Relaxed surfaces of IrCuB (Fdd2)

Miller indices refer to the conventional cell with roughly a = 8.7 Å, b = 10.0 Å, c = 6.5 Å. A slab's termination, or an adsorbate's site, needn't be the most stable one. Unless it was free, the lattice is the bulk crystal's, which may come from another functional.

A (110) slab (16 B, 16 Cu and 16 Ir atoms), relaxed in r2SCAN:
48
Lattice="6.5067 0 0 0 6.5968 0 0 0 27.0114" pbc="T T F"
Cu 3.834 1.194 7.489
Ir 0.064 1.143 7.869
B 1.825 2.037 8.226
Ir 1.463 4.126 8.203
B 0.077 5.638 8.15
Cu 5.391 3.696 8.252
B 3.332 4.733 8.83
Cu 2.163 6.564 8.821
B 5.107 1.673 9.134
Ir 4.881 6.083 9.201
Ir 3.323 2.671 9.477
Cu 0.549 2.479 10.104
Cu 0.556 5.084 10.456
Ir 3.268 4.886 11.023
Ir 4.902 1.362 11.252
B 5.07 5.81 11.329
Cu 2.205 0.822 11.491
B 3.437 2.797 11.597
B 0.175 1.844 12.15
Cu 5.465 3.817 12.206
B 1.803 5.415 12.379
Ir 1.66 3.253 12.51
Ir 0.022 6.365 12.718
Cu 3.841 6.152 13.308
Cu 3.841 2.222 13.704
Ir 0.022 2.009 14.293
Ir 1.66 5.12 14.502
B 1.803 2.959 14.632
Cu 5.465 4.557 14.806
B 0.175 6.53 14.861
B 3.437 5.577 15.415
Cu 2.205 0.956 15.521
B 5.07 2.564 15.682
Ir 4.902 0.415 15.759
Ir 3.268 3.488 15.988
Cu 0.556 3.29 16.556
Cu 0.549 5.895 16.908
Ir 3.323 5.703 17.535
Ir 4.881 2.291 17.811
B 5.107 0.104 17.877
Cu 2.163 1.81 18.19
B 3.332 3.641 18.182
Ir 1.463 4.248 18.809
Cu 5.391 4.678 18.759
B 1.825 6.337 18.786
B 0.077 2.736 18.861
Ir 0.064 0.634 19.142
Cu 3.834 0.583 19.522

A (111) slab (12 B, 12 Cu and 12 Ir atoms), relaxed in r2SCAN with the first 12 atoms held:
36
Lattice="5.4233 0 0 -1.9516 5.6094 0 0 0 27.336" pbc="T T F"
B 3.368 3.44 11.771
Ir 1.846 1.949 12.065
Cu 4.414 1.582 12.795
B 2.608 0.344 13.088
Ir -0.65 4.225 13.074
Ir 2.062 4.435 13.184
B 0.722 2.832 13.693
Ir 1.086 0.951 14.48
B 3.433 4.72 14.682
Cu 3.654 0.56 15.198
Cu -0.585 2.987 15.468
Cu 2.127 3.172 15.564
B 1.377 0.097 7.408
Ir 3.388 4.376 7.499
Cu 0.529 4 8.17
B 4.135 2.761 8.399
Ir 2.805 1.053 8.474
Ir 0.078 1.263 8.6
B 2.205 5.225 8.978
Ir 2.587 3.37 9.871
B 1.484 1.546 10.058
Cu -0.263 2.991 10.596
Cu 0.963 5.394 10.856
Cu -1.773 5.591 10.972
B 1.882 1.019 16.378
Ir -1.621 5.144 16.689
Cu 0.994 4.786 17.287
Ir 3.354 1.821 17.64
B -0.825 3.554 17.744
Ir 0.641 2.041 17.795
B 4.673 0.404 18.346
Ir 2.97 4.066 19.079
B 2.007 2.222 19.345
Cu 0.292 3.926 19.592
Cu 0.861 0.47 19.872
Cu 3.32 0.511 19.929

A (101) slab (16 B, 16 Cu and 16 Ir atoms), relaxed in r2SCAN with the first 18 atoms held:
48
Lattice="5.4233 0 0 0 9.9378 0 0 0 24.1133" pbc="T T F"
Ir 1.302 1.124 10.552
Ir 4.014 1.361 10.552
Cu 4.838 6.107 10.644
Cu 2.127 6.316 10.644
Ir 1.086 3.845 10.714
Ir 3.797 8.577 10.714
Cu 3.654 3.831 11.532
Cu 0.943 8.591 11.532
B 2.673 0.176 11.747
B 5.385 2.308 11.747
B 1.848 4.792 12.366
B 4.56 7.63 12.366
Cu 1.367 1.138 13.247
Cu 4.078 1.347 13.247
Ir 3.254 6.093 13.155
Ir 0.542 6.329 13.155
Ir 0.326 3.608 13.317
Ir 3.037 8.814 13.317
B 3.167 4.798 7.38
B 0.455 7.624 7.38
Cu 3.154 1.21 8.024
Cu 0.442 1.274 8.024
Ir 4.55 6.122 8.043
Ir 1.839 6.3 8.043
Ir 1.82 3.51 8.136
Ir 4.531 8.912 8.136
Cu 4.464 3.46 8.483
Cu 1.752 8.962 8.483
B 0.526 4.981 9.04
B 3.238 7.441 9.04
B 2.633 2.656 9.744
B 5.344 9.766 9.744
Cu 2.921 3.558 14.035
Cu 0.209 8.864 14.035
B 4.609 5.207 14.4
B 1.898 7.215 14.4
B 0.981 2.642 15.016
B 3.693 9.78 15.016
Ir 5.061 1.173 15.818
Ir 2.35 1.311 15.818
Ir 4.957 3.937 15.914
Ir 2.245 8.485 15.914
Cu 0.738 6.24 15.966
Cu 3.45 6.182 15.966
Cu 2.165 3.963 16.393
Cu 4.877 8.459 16.393
B 3.687 2.552 16.653
B 0.975 9.87 16.653

A (210) slab (24 B, 24 Cu and 24 Ir atoms), relaxed in r2SCAN:
72
Lattice="6.5067 0 0 -3.2533 10.8438 0 0 0 25.1635" pbc="T T F"
B 0.341 6.065 7.299
Cu 2.407 6.843 7.302
B -2.402 8.156 7.292
Ir 1.49 4.419 7.643
Ir 2.769 9.547 7.564
Cu 3.906 1.129 7.724
Cu 0.498 8.233 7.733
Cu -1.048 3.935 7.773
Ir 0.09 1.386 8.039
B 3.426 5.067 7.977
Ir -1.517 6.489 7.963
B 1.853 2.33 8.138
B 5.154 2.257 9.156
Ir 3.353 3.236 9.157
Ir -1.599 8.91 9.239
B -2.963 10.464 9.204
Cu 2.219 0.646 9.475
Cu 0.59 5.889 9.524
Cu 2.201 8.36 9.775
Ir 4.953 0.179 9.912
Cu 0.561 3.277 9.858
B 0.178 9.628 9.937
Ir 3.302 5.806 10.048
B -1.469 6.895 10.059
B 3.405 3.997 11.17
B 1.822 6.788 11.157
Ir 0.015 7.846 11.157
Ir 4.912 2.559 11.284
Cu -2.625 10.414 11.374
Cu -1.038 5.202 11.489
Cu 2.215 2.159 11.715
Cu 3.841 7.773 11.806
Ir 1.644 4.759 11.928
B 5.115 0.546 12.032
B 0.172 3.293 12.015
Ir 0.05 10.442 11.985
B 1.861 0.535 13.131
B 0.172 8.632 13.149
Ir 0.05 1.483 13.179
Ir 1.644 7.165 13.235
Cu 3.841 4.152 13.358
Cu 2.215 9.766 13.449
Cu -1.038 6.723 13.674
Cu 3.882 1.511 13.789
Ir -1.595 9.366 13.88
Ir 0.015 4.079 14.007
B 1.822 5.136 14.006
B 3.405 7.928 13.994
B -1.469 5.03 15.105
Ir 3.302 6.119 15.116
B 0.178 2.297 15.227
Ir 1.7 0.902 15.251
Cu 0.561 8.648 15.306
Cu 2.201 3.565 15.389
Cu 0.59 6.036 15.639
Cu 5.472 0.435 15.688
Ir 4.907 3.015 15.924
B 3.543 1.46 15.959
Ir 3.353 8.688 16.007
B -1.352 9.668 16.007
B 1.853 9.595 17.025
Ir 0.09 10.539 17.125
Ir -1.517 5.436 17.201
B 3.426 6.858 17.187
Cu 0.498 3.692 17.431
Cu -1.048 7.99 17.391
Cu -2.601 10.796 17.439
Ir 1.49 7.506 17.52
Ir 2.769 2.378 17.6
B 4.104 3.769 17.871
Cu 2.407 5.082 17.861
B 0.341 5.86 17.865

A (010) slab (12 B, 12 Cu and 12 Ir atoms), relaxed in r2SCAN:
36
Lattice="5.4233 0 0 -1.5201 5.2059 0 0 0 28.8737" pbc="T T F"
B -0.107 4.488 7.62
Ir 4.518 2.779 8.233
Cu 1.641 3.639 8.242
Cu 2.483 0.894 8.322
Ir 5.224 0.198 8.408
B 0.704 1.835 9.195
B 3.418 3.753 9.651
Cu 3.527 0.001 10.586
Ir 2.106 2.498 10.599
Ir -0.619 2.452 10.881
Cu -0.661 5.199 10.868
B 0.721 3.712 11.751
B 3.375 1.703 12.161
Ir 2.574 0.061 13.083
Cu 5.16 0.863 13.104
Ir 1.809 2.662 13.307
Cu 4.389 3.473 13.308
B 2.588 4.308 14.253
B 1.458 1.089 14.621
Cu 0.152 2.583 15.566
Ir -1.424 5.086 15.566
Cu 2.854 2.592 15.77
Ir 1.289 5.091 15.791
B 4.161 1.114 16.713
B -0.111 4.335 17.123
Ir 4.479 2.696 17.992
Cu 1.704 3.426 18.006
Ir 5.279 0.119 18.274
Cu 2.484 0.783 18.288
B 0.693 1.73 19.222
B 3.516 3.793 19.679
Ir 2.198 2.467 20.466
Cu 3.634 0.031 20.551
Ir -0.551 2.513 20.641
Cu -0.439 5.198 20.631
B 0.867 3.758 21.254

A (331) slab (20 B, 20 Cu and 20 Ir atoms), relaxed in r2SCAN with the first 22 atoms held:
60
Lattice="6.5968 0 0 -2.8541 10.2927 0 0 0 23.7302" pbc="T T F"
Ir 2.629 10.037 10.048
Cu 1.344 2.603 10.129
B -0.955 6.455 10.074
Ir 4.234 4.941 10.196
B 1.665 8.244 10.294
B 2.078 4.838 10.37
Ir -0.492 8.43 10.372
Cu 0.074 4.708 11.292
Ir 1.114 0.248 11.553
B 4.698 3.543 11.623
Cu 3.669 1.415 11.702
Cu 2.399 6.605 11.833
B 5.642 0.285 12.14
Ir 2.629 3.867 12.114
Cu -1.51 6.726 12.195
Ir 1.38 9.063 12.262
B 1.665 2.074 12.36
Ir -0.492 2.26 12.438
B -0.777 8.961 12.437
Cu 3.817 8.831 13.358
Ir 4.856 4.371 13.619
B 1.844 7.665 13.69
Ir 3.997 2.33 7.524
Cu 3.002 6.698 7.53
Cu -0.106 3.549 7.596
B 0.814 5.519 7.598
B 1.897 2.352 7.792
Cu -1.753 8.575 7.882
Ir -1.108 6.019 8.022
B 4.459 4.242 8.096
Ir 0.43 0.967 8.167
Cu 1.371 8.748 8.194
Ir 2.321 4.299 8.309
B 4.933 0.797 8.372
Cu 2.889 0.449 8.938
Ir 1.118 6.423 9.499
B -1.847 9.851 9.542
Cu 5.327 2.532 9.787
Cu 3.65 7.548 9.78
Cu 0.879 5.536 13.742
Cu 2.413 0.454 13.838
Cu 4.996 0.556 14.199
Ir -0.206 7.999 14.166
Ir 1.402 2.906 14.338
B 2.799 4.412 14.25
B -1.108 6.163 14.399
B 5.829 2.762 14.515
Ir 3.324 6.394 14.481
Cu 3.803 2.65 15.344
Ir 2.027 8.443 15.715
Cu -0.332 4.4 15.843
B 1.839 1.609 15.871
Ir -0.205 1.702 16.144
B 5.314 0.04 16.309
Ir 3.223 0.2 16.264
Cu 1.426 6.022 16.284
B -0.08 8.521 16.329
Cu -2.135 9.395 16.296
Ir -1.146 6.799 16.366
B 3.515 7.298 16.376
